Relaxed structures: Zn0.1875Cd0.8125Se/MgSe0.8125Te0.1875 on Zn0.125Cd0.875Se(001)

Each layer is strained to the substrate's lattice, and an alloy is one quasirandom cell.

Bulk MgSe0.8125Te0.1875, strained in its (001) plane (16 Mg, 13 Se and 3 Te atoms), relaxed in r2SCAN+rVV10:
32
Lattice="8.5659 0 0 0 8.5659 0 0 0 11.9571" pbc="T T T"
Mg 8.564 0.004 0.715
Mg 8.563 4.277 0.713
Mg 4.282 4.281 0.945
Mg 4.283 0 0.966
Se 2.068 0.036 2.283
Se 6.497 0.007 2.283
Se 6.492 4.234 2.277
Se 2.07 4.264 2.27
Mg 2.025 6.429 3.666
Mg 6.563 6.398 3.669
Mg 6.453 2.117 3.783
Mg 2.115 2.16 3.776
Se 0.002 2.141 5.241
Se 4.281 2.146 5.224
Se 0.01 6.422 5.239
Te 4.291 6.417 5.229
Mg 0.001 0.001 6.664
Mg 8.565 4.281 6.665
Mg 4.283 0.111 6.805
Mg 4.282 4.17 6.827
Se 2.086 0.025 8.181
Se 6.48 0.019 8.177
Se 2.081 4.277 8.185
Se 6.482 4.273 8.186
Mg 6.555 2.146 9.637
Mg 2.001 2.156 9.641
Mg 2.026 6.438 9.618
Mg 6.535 6.434 9.618
Te 4.279 2.134 11.196
Se 8.56 2.14 11.222
Te 4.28 6.429 11.203
Se 8.563 6.424 11.21

A superlattice of the two layers (20 Cd, 24 Mg, 44 Se, 4 Te and 4 Zn atoms), relaxed in r2SCAN:
96
Lattice="8.5659 0 0 0 8.5659 0 0 0 35.8848" pbc="T T T"
Cd -0.001 4.282 0.632
Zn 0 0.024 0.673
Cd 4.282 0.085 0.761
Cd 4.282 4.191 0.753
Se 1.995 0.021 2.141
Se 6.571 0.021 2.141
Se 2.098 4.263 2.239
Se 6.467 4.263 2.239
Cd 2.061 6.452 3.727
Cd 6.505 6.452 3.726
Cd 2.038 2.114 3.772
Cd 6.528 2.114 3.772
Se 4.283 2.132 5.18
Se 4.283 6.43 5.168
Se 0 6.421 5.412
Se 0 2.136 5.461
Zn 0 4.292 6.746
Cd 4.283 4.284 6.719
Zn 0.001 8.546 6.734
Cd 4.283 8.56 6.719
Se 2.029 8.559 8.126
Se 6.537 8.559 8.126
Se 2.024 4.283 8.154
Se 6.542 4.283 8.154
Cd 2.066 2.122 9.699
Cd 6.501 2.122 9.699
Cd 2.066 6.437 9.703
Cd 6.5 6.437 9.703
Se 4.283 2.14 11.152
Se 4.283 6.421 11.151
Se 0.001 2.026 11.363
Se 0 6.53 11.362
Cd 4.283 4.283 12.706
Cd 4.283 8.562 12.71
Cd 0.001 4.279 12.778
Zn 0.001 8.559 12.777
Se 2.049 8.556 14.171
Se 6.519 8.556 14.17
Se 2.166 4.288 14.287
Se 6.401 4.288 14.287
Cd 2.145 2.102 15.773
Cd 6.423 2.103 15.773
Cd 2.13 6.458 15.8
Cd 6.437 6.458 15.8
Se 0.001 2.132 17.325
Se 4.284 2.117 17.34
Se 0.001 6.432 17.384
Se 4.284 6.445 17.355
Mg 0 0.028 18.774
Mg 4.284 0.003 18.796
Mg 0.001 4.254 18.754
Mg 4.284 4.277 18.75
Se 2.13 0.031 20.214
Se 6.436 0.031 20.214
Se 2.137 4.251 20.191
Se 6.43 4.251 20.191
Mg 2.049 6.418 21.58
Mg 6.518 6.418 21.58
Mg 2.154 2.147 21.696
Mg 6.413 2.147 21.696
Se 0.001 2.144 23.114
Se 0.001 6.423 23.116
Se 4.283 2.143 23.174
Te 4.284 6.423 23.172
Mg 0 0.005 24.552
Mg 0 4.279 24.552
Mg 4.283 0.108 24.744
Mg 4.283 4.176 24.745
Se 2.075 0.017 26.086
Se 6.491 0.017 26.086
Se 2.075 4.268 26.08
Se 6.492 4.268 26.08
Mg 2.014 2.146 27.536
Mg 6.552 2.146 27.536
Mg 2.028 6.422 27.512
Mg 6.538 6.422 27.512
Se 0 2.149 29.102
Te 4.283 2.159 29.101
Se 0 6.419 29.095
Te 4.283 6.408 29.098
Mg 0 0.011 30.531
Mg 0 4.273 30.556
Mg 4.283 4.286 30.844
Mg 4.283 8.564 30.785
Se 2.064 0.025 32.084
Se 6.502 0.024 32.084
Se 2.045 4.262 32.143
Se 6.521 4.262 32.142
Mg 1.976 6.452 33.502
Mg 6.59 6.451 33.502
Mg 2.091 2.117 33.599
Mg 6.475 2.116 33.599
Se 4.283 2.136 34.958
Te 4.283 6.423 34.982
Se 0 2.029 35.099
Se 0 6.553 35.121
